Relaxed surfaces of YSr2Cu2Zn2Na (P-6m2)

Miller indices refer to the conventional cell with roughly a = 4.3 Å, c = 14.3 Å. A slab's termination, or an adsorbate's site, needn't be the most stable one. Unless it was free, the lattice is the bulk crystal's, which may come from another functional.

A (0001) slab (2 Cu, 1 Na, 2 Sr, 1 Y and 2 Zn atoms), relaxed in r2SCAN+rVV10 with the first 3 atoms held:
8
Lattice="4.3284 0 0 -2.1642 3.7485 0 0 0 26.1984" pbc="T T F"
Y 0 0 11.466
Cu 0 2.499 13.135
Zn 2.164 1.25 13.16
Sr 0 0 7.771
Zn 2.164 1.25 9.797
Cu 0 2.499 9.804
Sr 0 0 15.231
Na 2.164 1.25 18.452

A (11-20) slab (10 Cu, 5 Na, 10 Sr, 5 Y and 10 Zn atoms), relaxed in r2SCAN+rVV10:
40
Lattice="7.497 0 0 0 14.7152 0 0 0 25.8895" pbc="T T F"
Sr 7.397 1.133 8.579
Sr 7.398 8.48 8.588
Zn 4.835 10.746 8.707
Zn 4.835 13.584 8.703
Cu 2.416 10.809 8.842
Cu 2.416 13.52 8.839
Y 7.417 12.165 8.851
Na 1.756 4.807 9.617
Sr 3.626 1.277 10.69
Sr 3.627 8.342 10.698
Cu 6.135 10.382 10.789
Cu 6.135 13.95 10.785
Na 5.891 4.81 10.865
Zn 1.095 10.356 10.855
Zn 1.094 13.978 10.851
Y 3.594 12.167 11.083
Sr 7.397 1.472 12.941
Na 2.732 4.811 12.945
Sr 7.397 8.15 12.949
Cu 2.363 10.257 12.947
Zn 4.902 10.25 12.947
Y 7.299 12.169 12.945
Cu 2.363 14.081 12.943
Zn 4.902 14.087 12.943
Y 3.594 12.17 14.807
Na 5.891 4.813 15.025
Zn 1.094 10.36 15.039
Zn 1.095 13.981 15.035
Cu 6.135 10.387 15.104
Cu 6.135 13.955 15.101
Sr 3.627 1.281 15.191
Sr 3.626 8.346 15.199
Na 1.756 4.816 16.273
Y 7.417 12.173 17.039
Cu 2.416 13.529 17.047
Cu 2.416 10.818 17.05
Zn 4.835 10.754 17.186
Zn 4.835 13.591 17.183
Sr 7.398 1.143 17.302
Sr 7.397 8.489 17.31

A (11-20) slab (16 Cu, 8 Na, 16 Sr, 8 Y and 16 Zn atoms), relaxed in r2SCAN+rVV10:
64
Lattice="7.497 0 0 0 14.7152 0 0 0 32.0949" pbc="T T F"
Sr 7.397 0.177 8.478
Sr 7.398 7.569 8.464
Zn 4.844 9.83 8.549
Zn 4.844 12.63 8.555
Cu 2.43 9.899 8.691
Cu 2.43 12.561 8.696
Y 7.421 11.23 8.761
Na 1.308 3.872 10.102
Sr 3.638 0.304 10.589
Sr 3.639 7.432 10.575
Zn 1.135 9.428 10.72
Cu 6.133 9.464 10.661
Zn 1.135 13.022 10.727
Cu 6.133 12.988 10.668
Y 3.619 11.225 10.942
Na 5.432 3.865 11.338
Sr 7.414 0.419 12.803
Sr 7.415 7.308 12.789
Zn 4.925 9.398 12.849
Y 7.378 11.221 12.81
Cu 2.399 9.415 12.854
Cu 2.399 13.026 12.862
Zn 4.924 13.044 12.857
Na 2.285 3.86 13.44
Y 3.679 11.217 14.909
Sr 3.674 0.349 14.99
Na 6.151 3.859 15
Sr 3.674 7.369 14.975
Zn 1.156 9.506 14.985
Cu 6.188 9.506 14.979
Zn 1.156 12.926 14.992
Cu 6.188 12.927 14.985
Sr 7.423 0.344 17.12
Na 2.403 3.853 17.095
Sr 7.423 7.364 17.105
Cu 2.44 9.501 17.11
Zn 4.905 9.502 17.103
Cu 2.44 12.922 17.116
Zn 4.905 12.922 17.11
Y 7.427 11.211 17.186
Na 6.034 3.853 18.655
Zn 1.176 9.384 19.238
Cu 6.147 9.401 19.233
Zn 1.176 13.03 19.246
Cu 6.148 13.013 19.24
Sr 3.666 0.405 19.306
Sr 3.666 7.294 19.292
Y 3.63 11.207 19.285
Na 1.683 3.848 20.757
Y 7.368 11.203 21.152
Cu 2.384 9.44 21.427
Zn 4.883 9.405 21.368
Cu 2.385 12.964 21.434
Zn 4.884 13 21.375
Sr 7.387 0.281 21.52
Sr 7.386 7.409 21.506
Na 5.056 3.841 21.993
Y 3.673 11.198 23.334
Cu 6.179 9.867 23.399
Cu 6.179 12.529 23.404
Zn 1.096 9.798 23.54
Zn 1.096 12.598 23.546
Sr 3.65 0.144 23.631
Sr 3.648 7.536 23.617

A (11-24) slab (12 Cu, 6 Na, 12 Sr, 6 Y and 12 Zn atoms), relaxed in r2SCAN+rVV10 with the first 20 atoms held:
48
Lattice="7.497 0 0 0 16.5149 0 0 0 28.5637" pbc="T T F"
Zn 1.25 12.285 12.405
Cu 6.248 12.264 12.392
Cu 2.499 8.287 12.486
Zn 4.998 8.266 12.473
Sr 3.749 5.366 13.229
Na 4.998 1.451 13.36
Y 0 9.708 13.36
Sr 3.749 14.05 13.492
Cu 2.499 11.129 14.235
Zn 4.998 11.15 14.248
Zn 1.25 7.132 14.316
Cu 6.248 7.153 14.329
Sr 0 4.232 15.072
Na 1.25 0.316 15.203
Y 3.749 8.574 15.203
Sr 0 12.916 15.335
Zn 1.25 10.016 16.091
Cu 6.248 9.995 16.078
Cu 2.499 6.018 16.172
Zn 4.998 5.997 16.159
Sr 0.004 9.007 7.716
Zn 4.934 10.779 8.896
Cu 2.51 10.734 9.054
Sr 3.749 7.735 9.516
Y 0.01 11.895 9.797
Cu 2.543 13.058 10.471
Zn 4.964 13.233 10.459
Zn 1.222 9.331 10.614
Cu 6.229 9.389 10.577
Sr 7.494 6.471 11.394
Y 3.73 10.763 11.635
Sr 0.018 15.111 11.583
Na 1.487 2.336 11.972
Na 5.257 15.937 16.684
Y 7.494 7.514 16.932
Sr 3.765 3.152 17.005
Sr 3.748 11.805 17.131
Zn 4.997 8.93 17.922
Cu 2.505 8.884 17.964
Zn 1.222 5.053 18.118
Cu 6.296 5.236 18.1
Na 1.628 15.035 18.391
Y 3.766 6.401 18.784
Sr 0.031 10.633 19.018
Cu 6.29 7.563 19.51
Zn 1.218 7.593 19.688
Na 5.412 13.934 19.855
Sr 3.824 9.481 20.77

A (11-24) slab (18 Cu, 9 Na, 18 Sr, 9 Y and 18 Zn atoms), relaxed in r2SCAN+rVV10 with the first 18 atoms held:
72
Lattice="7.497 0 0 0 16.5149 0 0 0 34.0929" pbc="T T F"
Na 1.25 0.316 15.203
Y 3.749 8.574 15.203
Sr 0 12.916 15.335
Zn 1.25 10.016 16.091
Cu 6.248 9.995 16.078
Cu 2.499 6.018 16.172
Zn 4.998 5.997 16.159
Sr 3.749 3.098 16.915
Y 0 7.439 17.046
Na 4.998 15.697 17.046
Sr 3.749 11.781 17.178
Cu 2.499 8.861 17.921
Zn 4.998 8.881 17.934
Zn 1.25 4.863 18.002
Cu 6.248 4.884 18.015
Sr 0 1.963 18.758
Y 3.749 6.305 18.889
Na 1.25 14.562 18.889
Sr 0.008 8.927 7.694
Zn 4.938 10.676 8.982
Cu 2.517 10.605 9.119
Sr 3.762 7.594 9.477
Y 0.027 11.69 9.946
Zn 4.952 13.028 10.39
Cu 2.535 12.9 10.478
Zn 1.23 9.108 10.594
Cu 6.225 9.187 10.567
Sr 0.009 6.288 11.389
Sr 0.009 15.055 11.406
Y 3.694 10.604 11.738
Na 1.86 2.05 12.153
Cu 2.494 8.049 12.438
Zn 5.005 8.056 12.444
Cu 6.228 12.299 12.424
Zn 1.24 12.315 12.497
Sr 3.755 5.277 13.295
Y 7.466 9.659 13.324
Sr 3.751 14.091 13.327
Na 5.362 1.257 13.662
Zn 1.243 7.101 14.326
Cu 6.265 7.088 14.325
Cu 2.488 11.188 14.312
Zn 4.998 11.195 14.304
Sr 0.021 4.218 15.113
Sr 0.01 10.667 19.031
Cu 2.488 3.704 19.807
Zn 5.001 3.684 19.796
Zn 1.248 7.775 19.769
Cu 6.267 7.781 19.767
Na 5.433 13.818 20.112
Y 7.48 5.195 20.747
Sr 3.754 0.785 20.775
Sr 3.759 9.58 20.87
Zn 1.237 2.557 21.63
Cu 2.507 6.728 21.609
Zn 5.021 6.743 21.62
Cu 6.239 2.588 21.712
Na 2.231 13.054 21.8
Y 3.732 4.213 22.384
Sr 0.034 8.49 22.712
Sr 0.003 16.283 22.682
Na 6.063 12.179 23.176
Cu 6.262 5.59 23.496
Zn 1.264 5.65 23.46
Cu 2.548 1.919 23.615
Zn 4.964 1.811 23.739
Y 0.055 3.104 24.236
Sr 3.801 7.266 24.567
Na 2.433 11.05 24.71
Cu 2.562 4.223 24.994
Zn 4.982 4.207 25.154
Sr 0.086 6.01 26.353

A (10-13) slab (8 Cu, 4 Na, 8 Sr, 4 Y and 8 Zn atoms), relaxed in r2SCAN+rVV10 with the first 10 atoms held:
32
Lattice="4.3284 0 0 2.1642 18.0073 0 0 0 27.2586" pbc="T T F"
Zn 2.164 5.76 11.588
Cu 4.328 9.167 12.712
Sr 2.164 11.585 13.046
Cu 2.164 4.219 13.555
Y 4.328 6.303 13.622
Zn 2.164 8.405 13.703
Na 4.328 14.916 14.11
Sr 2.164 1.02 14.197
Zn 4.328 3.419 14.516
Cu 2.164 6.826 15.64
Y 4.331 10.874 7.789
Cu 2.166 9.07 8.024
Sr 2.164 5.758 8.364
Zn 4.33 8.135 8.708
Na 2.164 0.405 9.391
Cu 2.166 11.427 9.555
Sr 4.325 13.845 9.979
Cu 4.329 6.502 10.596
Zn 4.33 10.731 10.699
Y 2.165 8.617 10.775
Sr 4.329 3.344 11.275
Na 2.163 16.717 11.803
Sr 4.328 9.238 16.006
Y 2.164 4.09 16.383
Cu 4.327 2.094 16.72
Zn 4.329 6.125 16.69
Na 2.165 12.866 16.763
Sr 2.162 16.923 17.168
Zn 2.163 1.234 17.42
Cu 4.329 4.122 18.316
Sr 2.165 6.57 18.974
Zn 2.164 3.188 19.08

A (11-26) slab (14 Cu, 7 Na, 14 Sr, 7 Y and 14 Zn atoms), relaxed in r2SCAN+rVV10 with the first 33 atoms held:
56
Lattice="7.497 0 0 0 19.142 0 0 0 30.6757" pbc="T T F"
Cu 2.499 6.171 12.303
Zn 4.998 6.153 12.286
Sr 3.749 3.162 12.47
Sr 0 13.101 12.81
Zn 1.25 10.109 12.994
Cu 6.248 10.091 12.977
Y 0 7.397 13.435
Na 1.25 16.968 13.435
Zn 1.25 4.685 13.877
Cu 6.248 4.703 13.893
Sr 0 1.694 14.06
Sr 3.749 11.632 14.4
Cu 2.499 8.623 14.567
Zn 4.998 8.641 14.584
Y 3.749 5.929 15.025
Na 4.998 15.5 15.025
Cu 2.499 3.235 15.483
Zn 4.998 3.217 15.467
Sr 3.749 0.226 15.65
Sr 0 10.164 15.99
Zn 1.25 7.173 16.174
Cu 6.248 7.155 16.157
Y 0 4.461 16.615
Na 1.25 14.032 16.615
Zn 1.25 1.749 17.057
Cu 6.248 1.767 17.073
Sr 0 17.899 17.241
Sr 3.749 8.696 17.58
Cu 2.499 5.687 17.747
Zn 4.998 5.705 17.764
Y 3.749 2.993 18.205
Na 4.998 12.564 18.205
Zn 4.998 0.281 18.647
Sr 0.008 7.87 7.775
Sr 3.758 6.259 9.283
Zn 4.94 9.371 9.296
Cu 2.517 9.287 9.438
Y 0.017 10.301 10.365
Zn 1.224 7.621 10.689
Cu 6.236 7.685 10.679
Sr 7.496 4.688 10.852
Cu 2.562 11.256 11.278
Zn 4.975 11.451 11.305
Y 3.74 8.763 11.961
Cu 2.553 0.544 18.774
Sr 0.004 7.234 19.146
Zn 1.239 4.236 19.342
Cu 6.247 4.196 19.372
Y 7.479 1.583 19.682
Na 1.176 11.187 19.665
Cu 2.519 2.589 20.671
Sr 3.766 5.722 20.767
Zn 4.961 2.632 20.886
Na 5.038 9.757 21.136
Sr 0.079 4.211 22.263
Na 1.285 8.418 22.494

A (11-21) slab (10 Cu, 5 Na, 10 Sr, 5 Y and 10 Zn atoms), relaxed in r2SCAN+rVV10 with the first 14 atoms held:
40
Lattice="7.497 0 0 3.7485 14.2297 0 0 0 25.5984" pbc="T T F"
Y 7.497 13.242 10.909
Zn 1.25 0.686 11.166
Cu 6.248 0.662 11.162
Sr 3.749 2.735 11.481
Na 8.747 5.963 11.978
Sr 3.749 9.191 12.475
Zn 8.747 11.239 12.79
Cu 6.248 11.264 12.794
Y 3.749 12.913 13.048
Cu 2.499 0.333 13.301
Zn 4.998 0.357 13.305
Sr 7.497 2.406 13.62
Na 4.998 5.634 14.117
Sr 7.497 8.861 14.614
Sr 3.856 9.985 8.16
Zn 8.752 12.106 8.477
Cu 6.304 12.132 8.626
Na 2.517 6.247 8.855
Y 3.811 13.569 8.867
Zn 4.989 0.858 8.978
Cu 2.549 0.792 9.082
Sr 7.538 2.988 9.289
Sr 7.577 9.579 10.249
Na 5.565 6.248 10.559
Cu 10.026 11.627 10.608
Zn 5.003 11.556 10.654
Zn 4.982 10.867 14.902
Cu 10.013 10.925 14.95
Y 7.484 12.603 15.018
Zn 1.241 0.054 15.426
Cu 6.267 0.003 15.466
Sr 3.768 2.046 15.808
Na 8.721 5.275 15.915
Sr 3.786 8.598 16.795
Cu 6.293 10.9 16.97
Zn 8.717 10.805 17.077
Y 3.795 12.265 17.2
Cu 6.298 13.64 17.399
Zn 8.724 13.71 17.535
Sr 7.572 1.636 17.888

A (11-25) slab (14 Cu, 7 Na, 14 Sr, 7 Y and 14 Zn atoms), relaxed in r2SCAN+rVV10 with the first 32 atoms held:
56
Lattice="7.497 0 0 3.7485 17.7453 0 0 0 30.5611" pbc="T T F"
Sr 7.497 14.132 12.293
Cu 2.499 7.185 12.41
Zn 4.998 7.165 12.395
Na 4.998 0.294 12.57
Cu 6.248 11.15 12.73
Zn 8.747 11.169 12.745
Sr 3.749 4.202 12.846
Y 7.497 8.507 13.427
Sr 3.749 12.812 14.009
Zn 1.25 5.845 14.11
Cu 6.248 5.865 14.125
Na 4.998 16.72 14.285
Cu 2.499 9.83 14.445
Zn 4.998 9.849 14.46
Sr 7.497 2.883 14.561
Y 3.749 7.188 15.142
Sr 7.497 11.492 15.724
Cu 2.499 4.545 15.84
Zn 4.998 4.526 15.825
Na 8.747 15.4 16
Cu 6.248 8.51 16.16
Zn 8.747 8.53 16.175
Sr 3.749 1.563 16.276
Y 7.497 5.868 16.858
Sr 3.749 10.173 17.439
Zn 1.25 3.206 17.54
Cu 6.248 3.225 17.555
Na 4.998 14.081 17.715
Cu 2.499 7.19 17.875
Zn 4.998 7.21 17.89
Sr 7.497 0.243 17.992
Y 3.749 4.548 18.573
Sr 7.499 8.456 7.742
Zn 4.937 10.091 9.128
Cu 2.514 10.016 9.277
Sr 3.753 6.993 9.391
Y 7.512 11.106 10.114
Cu 6.234 8.529 10.651
Zn 8.715 8.462 10.667
Cu 10.057 12.148 10.928
Zn 4.974 12.344 10.938
Sr 7.48 5.549 11.103
Y 3.736 9.734 11.835
Sr 7.502 8.884 19.119
Na 8.795 13.07 19.21
Zn 4.971 1.984 19.358
Cu 2.533 2.168 19.361
Cu 6.253 5.875 19.629
Zn 8.743 5.924 19.6
Y 7.5 3.315 20.178
Na 5.122 11.658 20.824
Sr 3.777 7.52 20.874
Cu 2.531 4.416 21.08
Zn 4.973 4.444 21.271
Na 8.907 10.485 22.24
Sr 7.579 6.179 22.504

A (21-34) slab (16 Cu, 8 Na, 16 Sr, 8 Y and 16 Zn atoms), relaxed in r2SCAN+rVV10 with the first 24 atoms held:
64
Lattice="11.4519 0 0 4.9079 15.1631 0 0 0 26.2935" pbc="T T F"
Na 11.452 4.051 11.39
Cu 13.088 9.732 11.642
Cu 5.726 13.357 11.576
Sr 6.544 7.433 11.734
Y 10.634 11.456 11.828
Sr 9.816 0.316 11.922
Zn 8.18 13.203 12.023
Zn 4.09 9.533 12.071
Na 7.362 3.522 12.704
Cu 13.088 12.828 12.89
Sr 2.454 6.904 13.049
Cu 8.998 9.202 12.957
Y 6.544 10.927 13.142
Sr 10.634 14.95 13.236
Zn 15.542 12.674 13.337
Zn 11.452 9.003 13.385
Na 3.272 2.992 14.018
Cu 8.998 12.298 14.204
Cu 4.908 8.673 14.271
Sr 9.816 6.374 14.363
Y 13.906 10.397 14.456
Sr 6.544 14.42 14.55
Zn 7.362 8.474 14.7
Zn 11.452 12.144 14.651
Sr 7.481 9.172 7.81
Cu 13.949 11.735 8.041
Y 11.196 12.849 8.054
Zn 4.929 11.391 8.266
Cu 13.787 14.046 8.915
Sr 3.326 8.611 9.057
Cu 9.805 10.733 9.092
Sr 6.589 1.242 9.237
Na 8.213 4.959 9.279
Y 7.514 12.49 9.295
Zn 4.808 13.963 9.294
Zn 12.252 10.559 9.403
Cu 9.781 13.953 10.225
Cu 5.756 10.296 10.315
Na 4.264 4.476 10.406
Sr 10.651 7.965 10.435
Sr 2.42 0.781 10.494
Y 14.635 11.932 10.676
Zn 12.206 13.731 10.714
Zn 8.173 10.036 10.781
Na 10.903 2.57 15.168
Y 9.755 9.925 15.621
Cu 4.916 11.789 15.57
Cu 12.292 8.279 15.696
Sr 5.757 5.899 15.759
Sr 13.92 13.826 15.868
Zn 7.369 11.683 15.997
Zn 3.278 8.066 16.075
Na 6.942 2.075 16.202
Cu 12.264 10.91 16.74
Cu 8.231 7.999 16.971
Y 5.755 9.407 16.952
Sr 13.108 5.639 17.17
Na 3.196 1.675 17.317
Zn 10.607 7.634 17.336
Zn 14.663 10.926 17.25
Sr 9.948 13.188 17.273
Cu 8.226 10.442 17.956
Zn 10.635 10.017 18.346
Sr 5.804 12.782 18.451

A (21-35) slab (18 Cu, 9 Na, 18 Sr, 9 Y and 18 Zn atoms), relaxed in r2SCAN+rVV10 with the first 32 atoms held:
72
Lattice="11.4519 0 0 -2.454 15.7475 0 0 0 27.646" pbc="T T F"
Sr -0.818 7.285 11.496
Cu 5.726 9.583 11.596
Cu -1.636 13.201 11.832
Y 3.272 11.286 11.925
Zn 8.18 9.349 12.007
Na 0 3.306 12.136
Zn 0.818 13.011 12.265
Sr 7.362 15.287 12.354
Sr 6.544 6.648 12.761
Cu 1.636 8.946 12.861
Cu 5.726 12.564 13.097
Y -0.818 10.649 13.19
Zn 4.09 8.712 13.272
Na 7.362 2.669 13.401
Zn 8.18 12.373 13.53
Sr 3.272 14.65 13.619
Sr 2.454 6.01 14.027
Cu 8.998 8.309 14.127
Cu 1.636 11.927 14.363
Zn 0 8.074 14.538
Y 6.544 10.011 14.456
Na 3.272 2.031 14.667
Zn 4.09 11.736 14.796
Sr -0.818 14.012 14.885
Sr 9.816 5.373 15.292
Cu 4.908 7.671 15.392
Cu 8.998 11.289 15.628
Y 2.454 9.374 15.721
Zn 7.362 7.437 15.803
Na 10.634 1.394 15.932
Zn 0 11.099 16.061
Sr 6.544 13.375 16.15
Sr 0.12 9.324 7.733
Cu 6.595 11.853 8.171
Y 3.848 12.953 8.323
Zn 9.041 11.532 8.354
Sr 7.442 8.659 8.927
Na 0.963 4.709 9.011
Cu 2.454 10.741 9.135
Cu 6.443 14.085 9.227
Zn 4.895 10.541 9.442
Y 0.185 12.517 9.473
Zn 8.927 13.965 9.584
Sr 6.605 0.697 9.759
Na 8.391 4.389 10.028
Sr 3.275 7.863 10.254
Cu 9.844 10.255 10.311
Cu 2.425 13.92 10.549
Zn 0.816 9.942 10.766
Y 7.28 11.848 10.811
Sr 2.408 0.138 10.92
Zn 4.857 13.658 11.02
Na 4.249 3.77 11.205
Sr 5.751 4.784 16.629
Cu 0.84 7.183 16.779
Y 9.737 8.828 16.823
Na 6.621 0.867 16.91
Cu 4.879 10.688 16.959
Zn 3.266 6.909 17.145
Zn 7.34 10.552 17.375
Sr 2.447 12.665 17.427
Na 2.787 0.365 17.963
Sr 1.652 4.387 17.999
Cu 8.227 6.8 18.037
Cu 0.789 9.641 18.017
Y 5.721 8.164 18.116
Zn -0.853 6.369 18.325
Zn 3.17 9.585 18.552
Sr -1.535 11.926 18.751
Cu 8.186 9.146 19.205
Zn -0.873 8.664 19.552
Sr 5.69 11.261 19.948

A (21-32) slab (16 Cu, 8 Na, 16 Sr, 8 Y and 16 Zn atoms), relaxed in r2SCAN+rVV10 with the first 25 atoms held:
64
Lattice="11.4519 0 0 -3.272 14.3468 0 0 0 26.3826" pbc="T T F"
Sr 7.362 9.815 11.123
Sr 3.272 3.133 11.222
Cu 5.726 0.983 11.27
Na 0.818 6.427 11.404
Zn 8.18 0.914 11.738
Y 7.362 13.507 11.867
Cu -1.636 11.778 12
Sr 3.272 9.535 12.512
Zn 0.818 11.661 12.458
Sr 10.634 2.853 12.611
Cu 1.636 0.703 12.659
Na 8.18 6.147 12.793
Zn 4.09 0.634 13.127
Y 3.272 13.227 13.256
Cu 5.726 11.498 13.389
Zn 8.18 11.381 13.847
Sr -0.818 9.255 13.901
Cu 8.998 0.423 14.048
Sr 6.544 2.573 13.999
Na 4.09 5.868 14.182
Zn 0 0.354 14.516
Y -0.818 12.948 14.644
Cu 1.636 11.218 14.778
Zn 4.09 11.101 15.236
Sr 6.544 8.976 15.289
Y 7.916 14.227 7.9
Cu -0.771 13.141 8.092
Sr 4.222 10.527 8.319
Sr 0.061 3.582 8.445
Zn 1.658 12.798 8.374
Cu 2.332 1.217 8.536
Zn 4.808 1.162 8.909
Y 4.243 14.065 9.186
Cu 6.533 12.322 9.311
Na 9.206 6.799 9.445
Sr 0.034 10.214 9.619
Zn -2.471 12.216 9.641
Sr 7.327 3.31 9.723
Cu 9.782 1.332 9.84
Na 4.971 6.704 10.324
Zn 0.755 1.205 10.363
Cu 2.481 12.08 10.583
Y -0.085 13.773 10.647
Zn 4.896 11.919 11.094
Na 0.456 5.674 15.214
Cu 4.914 0.117 15.487
Sr 2.495 2.215 15.489
Zn 7.359 0.117 15.933
Y 6.482 12.686 15.877
Na 8.518 5.426 16.146
Cu -2.432 11.113 16.26
Sr 2.532 8.755 16.738
Zn 0.005 10.929 16.656
Cu -2.464 13.85 16.795
Sr 9.945 1.821 16.946
Y 2.487 12.38 17.297
Zn -0.069 13.894 17.322
Na 5.224 5.465 17.378
Cu 4.96 11.011 17.556
Zn 7.328 10.735 17.983
Sr -1.654 8.725 18.093
Cu 4.955 13.581 18.087
Sr 5.772 1.554 18.22
Zn 7.373 13.255 18.547
